Relaxed structures: amorphous Al49La36Y15 oxide

A learned potential made each cell by melting and quenching, and DFT then relaxed it at 0 K.

A cell of the glass, with its volume free (Al20La14O60Y6), relaxed in r2SCAN+rVV10:
100
Lattice="11.154 0 0 0 11.154 0 0 0 11.154" pbc="T T T"
Al 6.781 6.342 0.228
O 8.43 7.068 0.334
Al 10.542 4.599 0.463
La 2.571 10.908 0.528
La 9.846 9.808 0.573
O 4.552 1.457 1.074
O 1.726 1.846 1.267
O 0.548 10.466 1.442
O 9.769 3.373 1.454
O 5.689 6.199 1.518
O 2.643 7.078 1.516
O 10.844 5.893 1.665
O 5.984 9.209 1.695
La 6.466 0.529 1.938
Al 9.405 6.854 1.857
O 8.812 0.279 1.995
Y 10.851 1.427 1.979
O 3.819 4.23 2.319
Y 1.824 5.173 2.375
O 9.438 8.469 2.46
Al 5.409 4.954 2.689
La 4.199 7.971 2.782
O 3.352 10.36 2.845
O 6.566 3.672 2.926
O 8.309 6.062 2.949
La 3.26 2.046 3.147
Y 8.845 4.043 3.357
O 1.166 3.329 3.617
O 10.534 0.487 3.845
Al 8.79 0.229 3.913
La 7.551 8.104 3.88
O 5.403 1.411 3.958
O 5.216 6.15 4.027
O 7.242 10.42 3.956
O 8.144 1.881 4.153
O 2.486 6.053 4.36
Al 2.671 10.119 4.447
Al 6.494 2.782 4.519
O 1.159 9.285 4.623
O 10.401 4.864 5.01
O 2.443 0.538 5.243
Al 0.517 3.616 5.242
Al 3.997 5.442 5.153
O 3.967 9.091 5.191
O 7.678 3.993 5.31
O 4.717 3.785 5.355
La 0.485 7.257 5.414
O 9.169 7.877 5.589
Y 0.162 11.046 5.648
La 5.716 11.007 5.633
O 8.985 10.99 5.861
O 10.94 2.17 6.017
O 6.446 8.56 6.105
O 6.446 1.985 6.314
Al 4.75 8.069 6.403
Y 8.768 2.088 6.454
O 1.656 4.09 6.518
La 8.597 5.61 6.557
O 4.437 6.359 6.587
Al 5.443 3.316 6.929
O 0.948 8.793 7.292
La 8.476 9.158 7.393
La 2.34 1.933 7.455
O 10.657 6.651 7.574
O 6.475 4.432 7.802
O 3.293 10.765 7.932
O 0.498 0.122 7.986
O 4.319 2.758 8.1
O 8.966 3.681 8.077
O 4.579 8.387 8.134
O 6.245 10.782 8.205
Al 1.728 10.044 8.272
La 0.487 4.759 8.54
O 7.898 6.963 8.46
O 8.926 0.634 8.589
Y 5.64 6.293 8.604
Al 0.365 7.899 8.746
Al 4.685 10.046 8.711
O 0.425 2.525 8.954
Al 10.586 1.072 9.056
Al 7.543 3.774 9.14
Al 7.304 0.548 9.358
O 1.348 6.653 9.458
O 9.973 8.363 9.531
O 6.875 2.218 9.723
O 4.111 5.382 9.823
Al 9.064 6.838 9.796
O 1.559 9.259 9.808
O 2.655 1.719 9.973
O 9.872 5.328 10.166
O 6.956 4.959 10.323
O 6.013 7.635 10.437
La 4.512 3.098 10.479
La 3.161 7.361 10.463
O 4.537 9.867 10.453
Al 1.155 2.319 10.705
O 7.298 10.51 10.701
O 10.878 1.05 10.787
O 0.991 4.055 11.131
Al 6.079 9.258 11.105

A cell of the glass, with its volume free (Al19La15O60Y6), relaxed in r2SCAN+rVV10:
100
Lattice="11.2307 0 0 0 11.2307 0 0 0 11.2307" pbc="T T T"
La 1.14 4.749 0.012
O 3.234 3.45 0.073
O 6.707 9.264 0.064
O 10.964 2.775 0.181
Al 4.968 8.9 0.197
O 8 1.061 0.386
O 1.92 7.426 0.392
O 9.358 7.598 0.36
La 1.579 10.107 0.628
O 4.236 10.446 0.594
O 6.844 4.036 0.699
O 2.244 1.066 1.264
O 4.884 7.855 1.63
Al 10.352 3.239 1.741
O 10.019 4.982 1.66
La 6.902 10.848 1.826
O 1.767 5.218 2.266
O 0.392 8.47 2.29
Y 9.862 7.092 2.367
O 8.975 2.502 2.474
La 3.558 3.503 2.522
La 2.649 7.244 2.565
O 7.566 6.591 2.731
Al 1.463 1.274 2.814
Al 5.827 6.967 2.821
O 5.554 2.403 2.854
O 0.403 2.722 2.905
La 7.282 4.079 2.93
O 4.905 5.44 3.013
O 0.363 11.185 3.041
O 8.582 10.624 3.402
Al 0.449 9.563 3.64
O 5.495 10.982 3.671
O 2.693 1.361 4.059
Al 5.774 1.377 4.257
La 9.73 1.397 4.306
O 2.064 9.109 4.266
O 10.584 6.472 4.436
O 5.227 7.647 4.368
La 0.525 4.519 4.581
O 7.348 1.958 4.784
O 2.902 4.359 4.784
O 10.514 9.296 4.909
Al 8.818 9.81 4.925
Y 3.64 10.632 4.859
O 9.131 3.963 5.189
O 6.576 4.691 5.29
O 7.737 8.518 5.275
Y 4.651 5.663 5.449
O 4.822 1.375 5.739
Al 6.047 8.421 5.726
O 0.277 2.413 5.81
Al 7.575 3.361 5.795
La 8.662 6.355 5.752
O 8.762 11.032 6.184
O 5.103 9.746 6.318
La 2.887 2.473 6.447
La 0.918 8.291 6.483
O 3.228 7.254 6.812
O 6.157 7.056 6.879
O 2.441 10.545 6.865
O 1.092 5.457 7.077
O 3.911 4.58 7.33
O 7.386 2.88 7.444
O 10.276 7.147 7.388
Al 11.059 2.399 7.489
La 6.029 0.895 7.744
Al 2.696 5.807 7.676
Al 9.519 11.022 7.73
O 11.12 10.276 7.85
O 10.336 3.941 7.947
O 8.219 5.41 8.084
Al 10.873 5.632 8.11
Y 3.863 9.257 8.132
O 9.741 1.475 8.19
O 1.223 1.67 8.23
Al 1.44 11.142 8.235
O 4.078 1.871 8.417
Al 8.617 3.685 8.376
Al 6.916 6.619 8.385
O 1.586 8.217 8.846
O 5.731 10.175 8.931
O 7.833 7.94 9.079
O 8.567 10.512 9.128
O 2.685 5.716 9.455
La 4.707 4.096 9.602
Al 7.19 9.492 9.617
O 2.489 10.786 9.607
O 6.155 5.838 9.723
La 10.315 8.434 9.695
O 10.797 5.913 9.829
O 8.447 3.228 10.029
Al 2.573 7.379 10.036
O 4.138 8.15 10.059
O 5.756 1.97 10.331
Y 9.836 1.137 10.478
Y 3.718 1.105 10.689
O 10.947 10.531 10.79
La 8.278 5.701 10.911
Al 7.202 2.533 11.096

A cell of the glass, with its volume free (Al20La14O60Y6), relaxed in r2SCAN+rVV10:
100
Lattice="11.2837 0 0 0 11.2837 0 0 0 11.2837" pbc="T T T"
O 6.977 3.593 0.022
Al 7.961 2.089 0.084
Y 10.756 6.544 0.105
O 7.183 8.052 0.134
O 9.547 2.821 0.315
O 3.106 4.236 0.491
O 1.668 6.623 0.491
O 2.047 1.636 0.634
O 5.724 10.422 0.574
O 8.747 5.757 0.719
O 2.543 9.28 1.122
Al 7.432 10.688 1.115
O 10.88 0.182 1.204
La 4.704 7.953 1.248
O 7.585 1.109 1.44
Al 3.087 2.808 1.448
Al 9.241 4.231 1.417
Y 3.649 11.207 1.471
O 4.564 1.941 1.608
O 10.383 8.035 1.56
Y 0.133 2.235 1.72
O 10.971 4.615 1.678
Y 8.292 7.535 2.117
La 1.89 5.522 2.537
O 7.786 9.685 2.477
La 0.201 9.707 2.604
O 2.062 3.149 2.831
La 6.292 2.702 2.908
O 8.464 3.842 2.933
O 3.706 6.874 3.029
O 6.271 7.404 3.006
O 2.107 0.011 3.239
O 4.444 9.855 3.251
O 10.979 1.965 3.83
Al 5.115 6.544 4.022
O 5.123 4.804 4.123
O 9.1 7.114 4.106
O 6.805 0.826 4.193
Al 2.964 10.058 4.2
La 6.503 9.684 4.31
O 1.772 8.781 4.392
O 0.749 5.979 4.486
O 9.79 9.94 4.509
O 4.332 2.241 4.595
La 9.788 4.959 4.747
La 1.836 1.86 4.843
La 9.192 0.948 4.943
Al 9.534 8.369 5.226
Al 4.342 3.842 5.348
Al 1.198 7.43 5.352
O 5.407 7.328 5.617
O 3.342 10.95 5.667
O 2.71 3.938 5.947
O 7.76 5.511 6.128
O 10.929 7.846 6.114
La 5.579 1.206 6.222
O 8.299 2.757 6.27
O 8.058 8.358 6.329
Al 6.908 6.967 6.542
O 7.318 10.953 6.534
O 5.566 3.575 6.6
O 10.867 1.26 6.711
O 10.704 4.498 6.821
O 2.124 7.082 6.827
Al 7.23 4.023 6.86
Y 1.445 4.913 7.434
Al 3.126 10.662 7.382
Al 8.164 9.773 7.457
Y 4.099 7.382 7.824
O 9.869 10.049 7.756
O 1.429 10.57 7.845
Al 11.108 0.021 7.903
O 4.332 9.485 7.864
O 3.958 0.834 8.023
O 6.202 6.791 8.132
La 10 2.896 8.246
La 0.128 8.259 8.349
O 7.449 3.978 8.629
O 1.005 3.187 8.688
O 7.348 9.439 8.949
O 3.181 5.528 9.16
O 0.544 6.184 9.343
O 10.781 0.75 9.502
La 5.502 10.806 9.545
La 2.486 1.844 9.613
O 2.597 8.152 9.633
Al 6.396 3.033 9.708
O 4.682 3.245 9.691
O 9.423 7.632 9.804
O 7.152 1.441 9.853
La 7.238 6.005 10.145
Al 2.09 6.53 10.113
Al 8.288 8.866 10.309
O 3.24 10.873 10.433
Al 4.129 4.732 10.466
O 0.377 9.615 10.479
Al 2.133 9.505 10.712
Al 10.512 10.925 10.875
O 5.096 6.089 11.002
O 8.779 10.365 11.121

A cell of the glass, with its volume free (Al19La15O60Y6), relaxed in r2SCAN+rVV10:
100
Lattice="11.1536 0 0 0 11.1536 0 0 0 11.1536" pbc="T T T"
O 0.603 2.345 -0.001
O 1.373 5.054 0.129
O 1.363 8.735 0.179
O 9.425 8.567 0.338
O 6.398 10.034 0.313
Al 11.048 4.026 0.386
O 5.704 2.263 0.627
La 8.513 11.089 0.657
O 9.544 4.914 0.887
Al 10.985 8.974 0.939
O 10.924 10.712 1.043
O 3.346 7.117 1.12
O 4.959 4.949 1.471
O 2.535 10.926 1.814
O 8.939 2.15 1.862
O 2.633 2.974 1.886
Al 5.914 3.508 1.912
La 8.677 6.77 1.915
La 4.971 11.113 1.901
O 11.124 3.675 2.255
Al 9.195 3.878 2.308
La 0.617 1.392 2.417
O 0.057 7.931 2.352
O 7.382 4.286 2.48
La 1.728 5.291 2.481
Y 2.445 8.804 2.474
O 7.378 0.083 2.825
Y 4.858 6.809 2.937
O 4.589 8.975 2.862
O 5.179 2.518 3.239
Al 8.437 1.391 3.367
Al 3.44 2.701 3.379
O 6.978 7.145 3.388
O 9.425 5.074 3.705
O 9.997 0.734 3.858
O 2.839 6.918 3.911
Al 10.999 8.088 4.098
O 3.081 4.179 4.221
O 2.611 1.475 4.291
La 7.046 9.395 4.504
O 9.395 8.463 4.586
O 1.338 8.914 4.581
O 5.068 10.894 4.609
O 7.933 2.536 4.651
O 0.376 6.451 4.709
La 7.355 5.147 4.926
Al 10.474 5.072 5.136
O 5.155 6.089 5.141
La 5.817 1.607 5.529
O 0.06 3.55 5.517
Al 3.838 5.035 5.527
Al 1.942 7.171 5.548
La 2.922 10.571 5.534
La 9.805 1.498 6.024
O 7.523 0.206 6.206
La 2.075 2.764 6.405
O 9.273 5.519 6.379
O 7.056 8.11 6.414
O 0.95 0.689 6.497
O 4.52 3.682 6.493
O 2.512 5.648 6.478
O 3.333 8.267 6.583
O 3.86 0.949 7.008
La 9.445 8.053 7.033
O 0.817 7.587 7.085
Y 5.356 7.252 7.289
O 9.953 10.383 7.376
O 6.43 5.225 7.581
Al 2.168 8.346 7.926
Al 0.395 10.901 7.878
O 9.673 2.421 8.14
Al 5.242 4.001 8.106
Y 7.862 10.978 8.303
O 1.775 9.945 8.408
Al 4.496 0.816 8.619
O 1.493 3.208 8.625
O 5.61 2.285 8.672
La 8.649 4.588 8.683
La 1.003 5.581 8.788
O 5.599 10.606 8.775
O 8.152 9.021 9.043
O 9.716 6.751 9.082
O 0.201 0.633 9.348
Al 11.122 2.406 9.337
O 4.188 4.725 9.306
O 2.528 7.297 9.273
O 5.362 7.757 9.455
O 10.562 4.094 9.813
O 3.423 1.069 9.97
O 7.814 1.21 10.054
O 6.859 4.103 10.086
Al 8.658 7.762 10.106
Al 5.434 9.421 10.105
Al 6.562 2.4 10.254
Y 5.603 5.858 10.663
Y 1.814 10.915 10.68
La 2.997 3.219 10.764
Al 2.895 7.988 10.822
O 3.769 9.518 10.75
O 7.523 6.789 11.014

A cell of the glass, with its volume free (Al20La14O60Y6), relaxed in r2SCAN+rVV10:
100
Lattice="11.2711 0 0 0 11.2711 0 0 0 11.2711" pbc="T T T"
Al 8.18 7.914 0.049
O 6.146 4.133 0.07
Al 6.509 10.305 0.144
O 8.17 10.882 0.196
O 8.168 6.181 0.422
O 6.654 8.622 0.689
O 3.146 3.945 0.835
O 10.72 4.431 0.904
O 5.596 0.251 0.992
La 7.224 2.001 1.013
Y 3.459 1.291 1.136
O 9.45 8.498 1.141
Y 10.605 10.723 1.098
Al 6.86 5.284 1.21
Al 1.738 8.167 1.287
O 3.481 8.114 1.524
O 9.724 1.602 1.61
O 5.45 6.206 1.732
O 0.934 6.683 1.691
O 1.216 1.049 2.045
O 1.045 9.6 1.989
La 10.066 6.249 2.346
Y 0.086 2.964 2.424
O 7.61 4.253 2.424
O 4.896 2.397 2.516
Al 4.668 7.545 2.636
O 3.415 11.048 2.738
Y 4.075 4.433 2.813
La 7.986 9.352 2.821
Al 1.709 10.893 3.037
Al 9.294 1.018 3.249
O 7.559 1.151 3.222
O 9.795 10.63 3.25
O 5.55 8.883 3.375
O 10.87 4.643 3.703
La 5.285 0.486 3.847
O 2.241 3.959 3.805
O 3.984 6.579 3.915
O 8.999 7.728 4.171
O 10.087 2.122 4.305
La 7.553 3.408 4.725
Al 0.978 4.843 4.729
O 1.165 10.679 4.711
O 5.262 4.376 4.864
Al 5.934 8.756 5.057
O 7.202 9.98 5.085
O 3.628 1.104 5.342
Al 4.866 6.041 5.299
O 1.038 6.462 5.333
O 6.369 7.026 5.298
Al 8.164 6.942 5.494
O 8.802 5.354 5.67
O 6.747 1.409 5.849
La 10.934 9.157 5.816
La 3.459 3.155 6.115
La 0.022 1.498 6.249
O 1.167 3.8 6.162
Al 7.718 11.244 6.211
O 4.966 9.182 6.383
O 9.471 11.25 6.446
La 2.957 10.415 6.462
O 3.744 6.102 6.703
Al 1.954 6.689 6.799
O 1.693 8.417 6.94
O 8.22 7.906 6.959
O 7.722 3.578 7.211
Al 9.121 4.595 7.224
O 0.872 10.968 7.501
O 10.397 3.438 7.604
O 4.884 3.934 7.891
O 7.218 10.91 7.881
Al 0.84 3.999 8.025
O 10.533 8.58 8.133
Y 6.397 8.825 8.057
O 4.151 0.696 8.191
O 2.032 2.592 8.17
O 1.493 5.678 8.178
La 6.383 2.146 8.263
Al 4.52 5.58 8.295
Al 9.189 7.525 8.387
O 9.298 5.783 8.548
O 5.525 6.958 8.709
O 3.375 9.281 8.897
Y 1.11 9.297 9.094
Al 3.084 1.729 9.221
La 9.2 11.082 9.189
Al 4.076 10.738 9.463
O 8.225 8.363 9.621
O 0.372 3.884 9.78
O 8.192 2.018 9.906
O 5.595 10.006 9.948
O 3.832 5.443 9.972
O 4.337 2.436 10.244
La 9.471 3.997 10.259
O 11.039 10.556 10.314
O 2.844 0.349 10.396
La 4.322 7.787 10.621
O 1.824 7.929 10.772
Al 4.451 4.043 10.877
La 1.47 5.421 10.962

A cell of the glass, with its volume free (Al20La14O60Y6), relaxed in r2SCAN+rVV10:
100
Lattice="11.2431 0 0 0 11.2431 0 0 0 11.2431" pbc="T T T"
O 5.484 2.316 0.009
Y 6.933 0.617 0.237
La 3.402 3.148 0.153
O 2.591 6.809 0.272
Al 8.858 5.299 0.421
O 9.225 0.628 0.479
La 1.287 8.876 0.471
Al 4.032 10.651 0.49
O 7.527 9.504 0.616
O 3.08 0.959 0.746
O 7.546 4.176 0.823
Al 8.89 8.164 0.75
O 10.179 6.754 0.892
Al 1.346 0.816 0.975
O 0.708 2.415 0.956
O 5.35 7.877 0.989
O 10.198 9.461 1.256
O 0.979 4.98 1.428
La 5.899 5.775 1.748
O 3.023 9.76 1.711
O 5.495 10.766 1.668
Al 2.369 5.965 1.776
O 9.948 4.437 1.876
Al 6.292 9.057 1.908
O 3.661 4.916 2.205
O 7.838 7.703 2.278
O 7.567 1.177 2.382
Al 0.197 3.348 2.378
Al 10.931 5.984 2.36
O 1.014 0.117 2.542
Y 9.838 0.075 2.632
Y 8.359 3.15 2.89
O 1.348 6.973 2.878
O 10.32 2.175 3.243
Al 2.531 10.651 3.174
O 7.563 5.102 3.456
Al 8.345 6.67 3.561
O 5.881 9.067 3.643
O 10.044 6.45 3.811
La 6.26 0.242 3.917
O 1.126 3.762 3.862
O 8.729 10.335 4.157
O 3.801 0.05 4.295
O 1.852 9.514 4.309
O 5.248 6.218 4.402
Al 1.497 7.841 4.439
La 3.149 4.851 4.649
Al 6.004 7.753 4.804
O 7.801 2.656 5.053
O 7.668 7.233 5.086
O 4.638 3.283 5.186
O 2.94 7.344 5.368
La 6.627 4.537 5.671
O 0.395 7.624 5.749
Y 3.597 9.57 5.743
La 0.305 2.405 5.788
Al 9.04 10.569 5.83
O 10.002 0.72 6.205
O 5.591 8.683 6.238
La 9.6 7.043 6.339
O 7.36 11.073 6.401
O 2.176 3.997 6.773
La 4.132 1.916 6.981
O 9.533 9.316 7.025
O 1.796 1.054 7.052
Y 8.189 1.853 7.207
Al 6.305 9.935 7.241
O 6.25 2.896 7.486
O 8.216 5.228 7.453
La 1.83 7.145 7.528
O 2.659 9.343 7.68
O 4.787 10.722 7.675
O 10.032 3.039 7.753
O 10.916 5.834 7.997
Al 9.631 4.664 8.284
Al 2.323 3.947 8.517
O 7.27 9.318 8.545
La 0.998 10.729 8.48
Al 8.991 9.604 8.679
O 3.736 3.021 9.007
O 2.689 5.602 9.118
Al 3.993 9.708 9.068
O 9.834 11.083 9.162
O 4.386 7.914 9.317
O 0.905 8.054 9.532
O 7.942 1.932 9.56
O 1.06 3.555 9.663
La 6.468 3.725 9.727
O 9.513 4.616 10.098
La 10.224 2.213 10.216
Al 3.769 6.518 10.206
O 9.403 8.849 10.214
O 2.755 10.195 10.24
La 0.446 5.818 10.316
Y 6.425 8.241 10.326
O 5.227 10.307 10.368
O 4.952 5.36 10.738
Al 9.961 10.456 10.961
O 0.439 11.165 10.953
O 7.86 6.726 11.128
